Relaxed structures from a DFT study of Si on Al's site in a stack of amorphous Al2O3 between Mo(110) electrodes with 6.2 more O per nm²

They can include metastable forms and reference structures, such as a clean host or a free molecule. Learned potentials proposed many of the starting structures, and made any amorphous part.

A periodic cell (Al65Mo80O113Si), relaxed in r2SCAN:
259
Lattice="10.3305 0 0 -0.961 10.8722 0 -0.2995 -0.2662 28.168" pbc="T T T"
Mo 1.647 2.413 0.01
Mo 9.407 2.92 0.031
Mo 6.546 3.808 0.043
Mo 8.832 5.789 0.033
Mo 1.001 7.769 -0.002
Mo 6.915 1.08 0.128
Mo 4.286 1.644 0.106
Mo 1.095 5.244 0.107
Mo 3.457 9.887 0.072
Mo 0.863 10.57 0.116
Mo 3.603 7.208 0.199
Mo -0.422 9.517 2.14
Mo 7.303 10.127 2.148
Mo 2.973 0.669 2.226
Mo 7.985 1.979 2.221
Mo 2.714 3.392 2.169
Mo 7.728 4.746 2.203
Mo 2.469 6.104 2.233
Mo -0.182 6.837 2.235
Mo 7.491 7.477 2.183
Mo 4.874 8.129 2.213
Mo 0.324 1.349 2.264
Mo 5.345 2.685 2.268
Mo 0.046 4.036 2.258
Mo 5.099 5.41 2.263
Mo 2.19 8.833 2.3
Mo 4.656 10.793 2.26
Mo 9.447 0.309 4.427
Mo 6.324 6.444 4.433
Mo 1.032 7.802 4.433
Mo 8.708 8.49 4.44
Mo 6.828 0.987 4.48
Mo 4.157 1.672 4.472
Mo 1.521 2.354 4.467
Mo 9.199 3.049 4.465
Mo 6.569 3.696 4.458
Mo 3.916 4.414 4.469
Mo 1.271 5.091 4.459
Mo 8.957 5.767 4.472
Mo 3.673 7.131 4.489
Mo 6.085 9.169 4.473
Mo 3.444 9.822 4.485
Mo 0.778 10.506 4.482
Mo 5.109 5.372 6.644
Mo 2.997 0.613 6.744
Mo 0.307 1.318 6.693
Mo 8.011 1.968 6.696
Mo 5.388 2.657 6.675
Mo 2.692 3.36 6.675
Mo 0.068 4.032 6.71
Mo 7.745 4.712 6.664
Mo 2.455 6.087 6.726
Mo -0.181 6.752 6.685
Mo 7.52 7.473 6.659
Mo 4.898 8.089 6.739
Mo 2.248 8.805 6.729
Mo -0.369 9.471 6.665
Mo 7.299 10.157 6.741
Mo 4.697 10.804 6.788
Mo 3.96 4.245 8.819
Mo 8.941 5.757 8.761
Mo 6.332 6.234 8.786
Mo 8.893 8.466 8.841
Mo 4.153 1.614 8.852
Mo 1.521 2.227 8.855
Mo 9.178 3.086 8.867
Mo 6.652 3.564 8.915
Mo 1.284 5.119 8.928
Mo 3.772 7.07 8.919
Mo 9.528 0.21 8.957
Mo 6.769 0.977 9.026
Mo 6.165 8.978 8.995
Mo 3.53 9.605 8.998
Mo 0.822 10.438 8.965
Mo 1.093 7.709 9.112
O -0.376 4.59 10.041
O 7.377 7.633 10.115
O 5.008 0.377 10.245
O 2.581 1.103 10.217
O 2.289 3.828 10.204
O 4.624 5.725 10.202
O -0.092 1.985 10.266
O 1.954 9.347 10.331
O 6.93 10.534 10.299
O 4.623 8.504 10.503
O 6.547 4.288 10.948
Si 0.147 6.903 11.432
Al 3.652 0.37 11.568
O 7.151 1.568 11.798
Al 2.733 3.28 11.782
Al 5.267 5.209 11.803
Al 7.52 7.404 11.85
Al -0.122 2.261 12.027
O 8.939 6.365 12.003
Al 8.066 0.127 12.056
O 3.969 2.085 12.137
Al 7.283 3.208 12.107
O 5.886 6.834 12.323
O 0.321 8.33 12.307
O 9.795 0.582 12.408
Al 4.578 8.209 12.361
O 7.962 9.03 12.41
O 8.997 3.496 12.484
O 3.611 4.69 12.541
O 1.239 10.621 12.544
O 0.807 5.753 12.582
O 3.003 7.407 12.617
Al -0.44 9.996 12.632
O 3.662 9.98 12.619
O 1.368 2.869 12.841
Al 1.996 8.962 12.802
O 5.995 3.905 13.311
Al 9.551 4.996 13.314
Al 2.45 5.878 13.3
Al 4.666 2.663 13.642
O 6.531 10.595 13.753
O 4.995 8.603 14.143
Al 4.731 10.489 14.116
Al 7.737 9.393 14.167
O 5.569 1.395 14.339
O 8.107 5.45 14.309
O -0.86 9.724 14.393
O 1.733 8.671 14.531
Al 1.716 3.296 14.71
O 3.353 2.572 14.839
O 0.048 4.172 14.75
Al 6.727 4.397 14.898
O 2.21 5.184 14.921
O 7.378 7.967 15.059
O 7.968 3.149 15.411
O -0.222 6.995 15.394
Al 0.165 8.757 15.489
Al 8.374 6.616 15.583
Al 5.595 7.744 15.634
O 3.669 10.515 15.606
O 5.892 5.889 15.658
Al 2.827 9.044 15.866
Al 4.669 1.534 15.976
O 5.542 3.426 16.1
Al 0.791 5.646 16.07
O 0.95 2.401 16.185
Al 9.59 3.234 16.22
O 3.892 7.734 16.347
O 1.365 9.306 16.811
Al 7.1 2.682 16.9
O 9.205 9.139 17.019
O 6.328 9.151 16.999
O 6.163 1.172 17.083
O -0.454 4.774 17.117
Al 5.569 4.988 17.239
O 8.082 6.68 17.309
O 1.704 6.439 17.415
O 3.466 1.427 17.457
Al 1.726 1.765 17.635
O 8.762 2.174 17.555
Al 7.766 8.375 17.687
O 7.115 4.268 17.808
Al 3.561 6.727 17.77
O 3.849 4.851 17.902
Al 5.688 10.54 17.889
Al 0.203 9.61 18.024
O 5.419 6.665 18.117
Al 8.671 5.281 18.483
O 1.151 0.375 18.597
O 4.183 9.948 18.577
Al 4.157 0.529 18.832
O 1.666 3.021 18.912
Al 1.123 6.861 19.057
Al 2.959 4.192 19.242
O 7.564 0.354 19.281
Al 8.478 1.975 19.298
O 2.947 7.612 19.26
O 0.326 8.606 19.447
O -0.535 6.419 19.468
O 7.561 8.23 19.484
Al 6.262 6.886 19.635
O 9.261 3.821 19.683
O 7.456 5.681 19.909
O 2.173 10.38 19.878
O 5.11 1.374 19.97
O 2.034 5.513 20.02
Al 3.382 9.127 20.142
Al 0.434 3.076 20.183
O 9.962 1.453 20.313
O 7.161 2.762 20.272
Al 1.495 -0.142 20.446
Al 9.167 7.916 20.383
O 3.794 3.53 20.644
Al 6.483 0.41 20.782
O 4.911 6.651 20.751
Al 7.736 4.317 20.932
Al 5.454 2.818 21.032
Al 3.142 6.566 20.971
O 4.754 9.66 21.148
O -0.863 9.82 21.27
O 2.595 8.116 21.674
Al 9.498 0.494 21.827
O 1.978 0.8 21.817
O 1.1 3.548 21.788
O 6.104 4.398 21.861
O 6.918 10.575 21.921
O 6.043 1.543 22.2
Al 2.887 3.796 22.208
O 9.066 7.539 22.176
O 8.873 4.715 22.274
O 8.917 2.116 22.45
O 3.432 5.49 22.408
Al 5.306 5.921 22.422
Al 5.867 9.205 22.457
O 6.258 7.496 22.668
Al -0.362 3.467 22.826
Al -0.999 9.155 23.13
Al 2.987 0.877 23.204
Al 7.379 1.935 23.229
O 3.661 2.568 23.21
Al 8.92 6.143 23.28
Al 2.203 8.537 23.341
O -0.129 0.123 23.473
O 2.831 10.171 23.664
O 0.504 8.562 23.87
O 5.346 9.227 24.168
O 7.116 3.305 24.306
O 0.029 5.777 24.278
O 5.145 5.898 24.316
O 7.92 8.985 24.326
O 0.143 3.016 24.408
O 7.603 6.137 24.431
O 7.384 0.846 24.609
O 2.511 7.294 24.595
Al 6.597 7.687 24.551
Al 0.474 1.252 24.741
O 2.204 1.302 24.755
O 2.564 4.313 24.857
Al 6.453 4.797 25.049
Al 3.491 5.853 25.045
Al 4.123 10.262 24.956
Al 3.541 2.662 25.155
Al 0.693 7.252 25.205
Al 7.521 10.498 25.246
O 4.847 1.128 25.3
Al 0.825 4.442 25.355
Al 6.302 2.146 25.487
O 5.118 3.566 25.694
O 9.901 0.42 25.992
O 1.198 5.957 26.45
O 6.588 7.724 26.448
O -0.356 8.069 26.464
O 4.134 9.432 26.501
O 7.034 4.969 26.806
O 4.069 5.875 26.758
O 0.367 3.463 26.855
O 6.763 10.394 26.911
O 7.295 2.291 26.953
O 2.989 2.622 26.957
Mo 8.393 7.896 27.886
Mo 5.886 6.34 27.967
Mo 5.687 8.91 27.979
Mo 9.391 0.231 28.078
Mo 3.843 4.215 28.151

A periodic cell (Al66Mo80O113), relaxed in r2SCAN:
259
Lattice="10.3305 0 0 -0.961 10.8722 0 -0.2995 -0.2662 28.168" pbc="T T T"
Mo 1.656 2.411 0.005
Mo 9.416 2.926 0.024
Mo 6.559 3.796 0.04
Mo 8.836 5.789 0.019
Mo 6.92 1.077 0.113
Mo 4.306 1.645 0.094
Mo 1.102 5.243 0.102
Mo 3.459 9.889 0.059
Mo 0.872 10.576 0.103
Mo 3.605 7.206 0.184
Mo -0.415 9.522 2.135
Mo 7.307 10.126 2.126
Mo 2.978 0.669 2.219
Mo 0.333 1.349 2.243
Mo 7.997 1.977 2.22
Mo 2.724 3.395 2.16
Mo 0.055 4.04 2.238
Mo 7.735 4.75 2.184
Mo 5.112 5.406 2.237
Mo 2.476 6.106 2.216
Mo -0.179 6.838 2.222
Mo 7.497 7.482 2.169
Mo 4.883 8.128 2.196
Mo 5.354 2.677 2.251
Mo 2.199 8.836 2.275
Mo 4.669 10.79 2.253
Mo 9.456 0.328 4.438
Mo 1.527 2.37 4.446
Mo 9.205 3.056 4.429
Mo 3.931 4.414 4.441
Mo 1.276 5.104 4.447
Mo 8.965 5.768 4.446
Mo 6.329 6.455 4.414
Mo 1.043 7.816 4.418
Mo 8.714 8.504 4.42
Mo 0.803 10.523 4.445
Mo 6.841 0.983 4.454
Mo 4.178 1.669 4.453
Mo 6.582 3.698 4.456
Mo 3.705 7.141 4.455
Mo 6.101 9.175 4.473
Mo 3.464 9.829 4.46
Mo 5.402 2.668 6.645
Mo 2.726 3.355 6.622
Mo 7.744 4.744 6.626
Mo 5.105 5.379 6.626
Mo 7.527 7.445 6.649
Mo -0.369 9.527 6.64
Mo 3.004 0.652 6.696
Mo 0.339 1.331 6.678
Mo 8.025 1.996 6.724
Mo 0.063 4.071 6.671
Mo 2.468 6.058 6.663
Mo -0.201 6.809 6.682
Mo 2.276 8.816 6.676
Mo 5.668 -0.059 6.797
Mo 4.909 8.093 6.758
Mo 7.31 10.15 6.754
Mo 9.132 3.112 8.748
Mo 1.281 5.043 8.721
Mo 4.127 1.651 8.816
Mo 3.984 4.282 8.803
Mo 8.93 5.887 8.806
Mo 6.325 6.221 8.772
Mo 8.985 8.705 8.819
Mo 1.485 2.355 8.875
Mo 6.636 3.622 8.915
Mo 1.277 7.783 8.882
Mo 0.926 10.397 8.944
Mo 9.477 0.361 9.032
Mo 6.784 0.985 9.039
Mo 3.69 7.183 8.959
Mo 6.325 8.98 8.985
Mo 3.538 9.716 8.971
O 0.288 6.314 10.075
O 7.605 7.408 10.057
O 4.989 0.412 10.234
O 2.58 1.16 10.184
O 2.273 3.904 10.212
O 4.552 5.777 10.19
O -0.117 2.122 10.278
O -0.677 10.054 10.348
O 6.871 10.571 10.337
O 4.597 8.544 10.46
O 6.489 4.328 10.949
Al 3.678 0.465 11.571
Al 0.084 6.746 11.736
O 7.094 1.636 11.778
Al 2.701 3.342 11.801
Al 5.205 5.253 11.786
Al 7.511 7.339 11.833
Al 8.018 0.208 12.07
O 3.967 2.157 12.134
Al -0.132 2.266 12.065
Al 7.261 3.271 12.115
O 0.449 8.363 12.107
O 8.817 6.26 12.241
Al -0.472 9.976 12.244
O 5.845 6.866 12.277
Al 4.554 8.228 12.348
O 7.946 8.977 12.316
O 9.739 0.62 12.431
O 1.275 10.611 12.392
O 8.988 3.513 12.489
O 3.606 4.718 12.587
O 2.988 7.396 12.628
O 3.667 9.991 12.6
O 0.832 5.603 12.803
Al 1.987 8.988 12.841
O 1.37 2.845 12.866
O 6.004 3.921 13.346
Al 2.469 5.879 13.423
Al 9.516 4.934 13.459
Al 4.675 2.679 13.658
O 6.525 10.554 13.717
O 4.956 8.595 14.146
Al 7.792 9.362 14.061
Al 4.732 10.475 14.121
O -0.809 9.656 14.225
O 5.564 1.384 14.333
O 8.11 5.383 14.479
O 1.74 8.649 14.534
Al 1.713 3.263 14.76
O 0.047 4.103 14.828
O 3.356 2.546 14.854
Al 6.714 4.371 14.96
O 2.226 5.146 15.032
O 7.372 7.976 15.025
O 7.955 3.082 15.443
O -0.217 6.989 15.418
Al 0.146 8.771 15.423
Al 8.37 6.652 15.616
Al 5.585 7.749 15.628
O 3.652 10.512 15.603
O 5.847 5.892 15.678
Al 2.812 9.042 15.882
Al 4.656 1.519 15.98
O 5.527 3.416 16.127
Al 0.782 5.632 16.127
O 0.946 2.353 16.227
Al 9.578 3.2 16.269
O 3.877 7.738 16.364
O 1.326 9.326 16.782
Al 7.085 2.666 16.934
O 6.302 9.134 17.001
O 9.161 9.165 16.988
O 6.145 1.157 17.096
O -0.457 4.756 17.166
Al 5.549 4.994 17.259
O 8.072 6.697 17.336
O 1.689 6.456 17.448
O 3.463 1.413 17.474
O 8.745 2.162 17.599
Al 1.727 1.744 17.671
Al 7.746 8.39 17.699
O 7.104 4.274 17.815
Al 3.548 6.728 17.783
O 3.829 4.852 17.92
Al 5.677 10.526 17.894
Al 0.161 9.616 17.993
O 5.399 6.663 18.143
Al 8.666 5.289 18.504
O 1.144 0.358 18.623
O 4.177 9.934 18.584
Al 4.159 0.52 18.844
O 1.657 3.012 18.934
Al 1.118 6.875 19.086
O 7.545 0.339 19.294
Al 8.458 1.957 19.327
Al 2.94 4.192 19.258
O 2.933 7.609 19.279
O -0.544 6.454 19.484
O 7.54 8.242 19.499
O 0.306 8.659 19.459
O 9.252 3.835 19.715
Al 6.251 6.889 19.65
O 7.449 5.688 19.926
O 2.194 10.373 19.902
O 5.105 1.371 19.982
O 2.017 5.512 20.044
Al 3.391 9.117 20.149
Al 0.417 3.059 20.194
O 9.929 1.449 20.322
O 7.149 2.761 20.284
Al 9.142 7.936 20.404
Al 0.538 10.631 20.442
O 3.787 3.531 20.654
Al 6.471 0.402 20.796
O 4.898 6.653 20.767
Al 7.734 4.315 20.94
Al 5.444 2.816 21.044
Al 3.131 6.56 20.99
O 4.756 9.648 21.158
O -0.9 9.793 21.288
O 2.581 8.11 21.684
Al 9.499 0.487 21.836
O 1.934 0.736 21.819
O 1.093 3.529 21.798
O 6.097 4.395 21.869
O 6.909 10.58 21.936
O 6.032 1.538 22.21
Al 2.877 3.793 22.215
O 9.061 7.528 22.193
O 8.863 4.706 22.29
O 3.427 5.485 22.427
Al 5.305 5.918 22.426
O 8.915 2.106 22.466
Al 5.872 9.196 22.462
O 6.267 7.487 22.669
Al -0.37 3.46 22.834
Al -1.011 9.142 23.145
Al 2.961 0.856 23.191
Al 7.374 1.917 23.232
O 3.641 2.546 23.199
Al 8.915 6.133 23.29
Al 2.197 8.534 23.348
O -0.151 0.11 23.492
O 2.829 10.166 23.663
O 0.499 8.56 23.879
O 5.338 9.21 24.166
O 7.11 3.292 24.306
O 0.029 5.771 24.282
O 5.149 5.901 24.319
O 7.911 8.972 24.337
O 0.138 3.012 24.415
O 7.601 6.127 24.441
O 7.367 0.829 24.614
O 2.508 7.288 24.596
Al 6.589 7.675 24.553
Al 0.466 1.248 24.744
O 2.194 1.288 24.751
O 2.563 4.302 24.849
Al 4.125 10.26 24.948
Al 6.452 4.787 25.046
Al 3.489 5.845 25.032
Al 3.534 2.642 25.144
Al 0.692 7.247 25.206
Al 7.522 10.493 25.243
O 4.837 1.125 25.297
Al 0.828 4.437 25.353
Al 6.294 2.139 25.488
O 5.109 3.562 25.686
O 9.894 0.423 25.997
O 1.205 5.954 26.447
O 6.587 7.715 26.449
O -0.363 8.06 26.462
O 4.136 9.424 26.49
O 4.07 5.87 26.747
O 7.034 4.958 26.802
O 7.304 2.285 26.942
O 2.99 2.611 26.946
O 0.375 3.46 26.852
O 6.769 10.381 26.91
Mo 8.386 7.897 27.879
Mo 5.889 6.327 27.96
Mo 5.685 8.901 27.975
Mo 9.399 0.229 28.074
Mo 3.857 4.208 28.122
Mo 0.704 7.5 28.161
